Relaxed crystal structures

Ti6CN2 (C2/m), relaxed in r2SCAN:
{"group": "C2/m", "cell": {"a": 9.812, "b": 4.162, "c": 12.175, "beta": 111.78}, "sites": [["Ti", "4i", 0.1545, 0, 0.7979], ["Ti", "4i", 0.8458, 0, 0.953], ["Ti", "4i", 0.4897, 0, 0.1307], ["Ti", "4i", 0.1781, 0, 0.2863], ["Ti", "4i", 0.8204, 0, 0.4643], ["Ti", "4i", 0.5115, 0, 0.618], ["C", "4i", 0.3337, 0, 0.2085], ["N", "4i", -0.0008, 0, 0.8747], ["N", "4i", 0.667, 0, 0.5419]]}

Ti2N (P-31m), relaxed in r2SCAN:
{"group": "P-31m", "cell": {"a": 5.16, "c": 4.752}, "sites": [["Ti", "6k", 0.3328, 0, 0.2472], ["N", "2c", "1/3", "2/3", 0], ["N", "1b", 0, 0, 0.5]]}
